Relaxed point defects in K2PdSe2 (Cmc21)

Each is one defect in a periodic cell, named by the atoms that it adds and removes. Nearby atoms may have rearranged, and its site needn't be the most stable one. Unless it was free, the lattice is the bulk crystal's, which may come from another functional.

Pd in place of one K atom (K19Pd11Se20, charge +1), relaxed in r2SCAN+rVV10:
50
Lattice="-9.4012 -5.9421 0 9.4012 -5.9421 0 0 0 12.2059" pbc="T T T"
Pd -1.863 -4.438 0.167
Pd 1.868 -4.439 0.167
Se -1.795 -9.368 1.284
Se 1.798 -9.368 1.281
Se -3.786 -3.351 1.308
Se 3.788 -3.347 1.306
K -7.511 -6.758 1.604
K -3.564 -6.758 1.558
K 3.563 -6.759 1.558
K 7.502 -6.755 1.605
Se 0.003 -3.908 1.721
Pd -0.003 -6.379 1.864
K 0.003 -9.795 4.063
K -5.696 -3.845 4.082
K 5.699 -3.843 4.081
K -2.01 -3.872 4.273
K 2.015 -3.871 4.274
Se 0.003 -6.508 4.429
Se -3.878 -6.527 4.703
Se 3.884 -6.528 4.703
Se -7.552 -6.58 4.8
Se 7.558 -6.582 4.8
Pd -1.893 -7.446 5.865
Pd 1.898 -7.446 5.866
Pd -5.652 -7.492 6.122
Pd 5.658 -7.49 6.124
Pd 0.003 -1.591 6.158
Se 0.002 -8.35 7.219
Se -3.663 -8.331 7.369
Se 3.669 -8.33 7.37
Se -1.887 -2.508 7.513
Se 1.893 -2.508 7.512
K 0.005 -5.151 7.624
K -7.571 -5.088 7.648
K 7.581 -5.088 7.648
K -3.871 -5.055 7.652
K 3.88 -5.053 7.653
K -1.913 -8.096 10.234
K 1.916 -8.096 10.238
K -5.58 -7.953 10.252
K 5.583 -7.953 10.25
K 0.003 -2.145 10.291
Se -7.489 -5.389 10.863
Se 7.489 -5.388 10.864
Se -3.695 -5.235 10.884
Se 3.7 -5.238 10.883
Se 0.001 -5.871 11.615
Pd 0 -10.384 12.153
Pd -5.644 -4.335 12.188
Pd 5.646 -4.332 12.189

One K vacancy (K39Pd20Se40, charge -1), relaxed in r2SCAN+rVV10:
99
Lattice="13.1617 5.9421 0 5.6407 -5.9421 12.2059 5.6407 -5.9421 -12.2059" pbc="T T T"
Se 11.219 -3.431 -10.87
K 16.898 -0.861 -10.635
K 5.646 -3.824 -8.145
K 13.142 -3.851 -8.047
K 9.381 -3.848 -8.045
Se 7.522 -6.548 -7.431
Se 11.274 -6.532 -7.424
Se 13.18 -0.604 -7.433
Se 16.94 -0.615 -7.436
Pd 9.4 -7.485 -6.087
Pd 15.054 -1.558 -6.098
Pd 18.812 -1.561 -6.092
Pd 7.523 -1.544 -6.129
Pd 11.293 -1.541 -6.094
Se 5.645 -2.467 -4.791
Se 9.403 -2.465 -4.758
Se 13.172 -2.479 -4.753
Se 15.044 3.469 -4.763
Se 11.276 -8.403 -4.727
Se 16.929 -2.486 -4.749
Se 20.692 -2.476 -4.738
K 7.517 -5.097 -4.526
K 11.272 -5.097 -4.496
K 15.034 -5.107 -4.503
K 18.806 -5.103 -4.533
K 9.382 0.845 -4.527
K 13.156 0.843 -4.532
K 16.926 0.843 -4.542
K 16.883 -8.021 -1.899
K 3.781 -2.098 -1.943
K 7.53 -2.095 -1.927
K 11.272 -2.082 -1.915
K 15.049 -2.086 -1.904
K 18.822 -2.088 -1.893
K 13.159 3.852 -1.942
K 9.449 -8.025 -1.818
K 13.118 -8.019 -1.807
Se 22.55 -5.402 -1.364
Se 5.655 0.599 -1.358
Se 7.522 -5.348 -1.324
Se 11.294 -5.325 -1.28
Se 15.05 -5.339 -1.299
Se 18.786 -5.347 -1.347
Se 9.376 0.626 -1.319
Se 13.147 0.612 -1.325
Se 16.916 0.6 -1.331
Pd 11.284 -10.432 -0.031
Pd 5.648 -4.401 0.005
Pd 9.41 -4.358 0.002
Pd 13.167 -4.351 0.017
Pd 16.937 -4.388 0.017
Pd 20.696 -4.446 -0.012
Pd 3.748 1.504 -0.014
Pd 15.041 1.547 0.011
Pd 7.488 1.573 0.01
Pd 11.264 1.561 0.012
Se 9.434 -9.494 1.311
Se 13.133 -9.494 1.315
Se 3.762 -3.465 1.348
Se 7.505 -3.44 1.345
Se 11.279 -3.416 1.315
Se 18.863 -3.438 1.33
Se 15.079 -3.424 1.361
Se 9.371 2.497 1.354
Se 13.155 2.469 1.355
K 7.935 -6.756 1.602
K 14.636 -6.753 1.612
K 18.686 -6.768 1.574
K 1.863 -0.864 1.576
K 5.616 -0.814 1.573
K 9.392 -0.818 1.583
K 13.192 -0.832 1.578
K 17.062 -0.826 1.592
K 9.433 -3.892 4.119
K 13.134 -3.899 4.108
K 16.941 -3.86 4.139
K 20.707 -3.865 4.148
K 5.647 -3.855 4.156
K 11.269 2.072 4.169
K 15.043 2.072 4.172
Se 11.282 -6.586 4.703
Se 7.502 -6.54 4.765
Se 15.069 -6.531 4.77
Se 9.387 -0.609 4.781
Se 13.143 -0.62 4.773
Se 16.91 -0.603 4.778
Pd 9.404 -7.491 6.078
Pd 11.265 -1.552 6.12
Pd 15.027 -1.559 6.105
Pd 7.51 -1.544 6.12
Pd 18.797 -1.547 6.107
Se 16.912 -2.478 7.448
Se 9.382 -2.469 7.472
Se 13.147 -2.479 7.455
K 11.265 -5.103 7.631
K 7.511 -5.093 7.668
K 16.926 0.849 7.67
K 15.005 -2.071 10.275
Se 7.543 -5.403 10.844
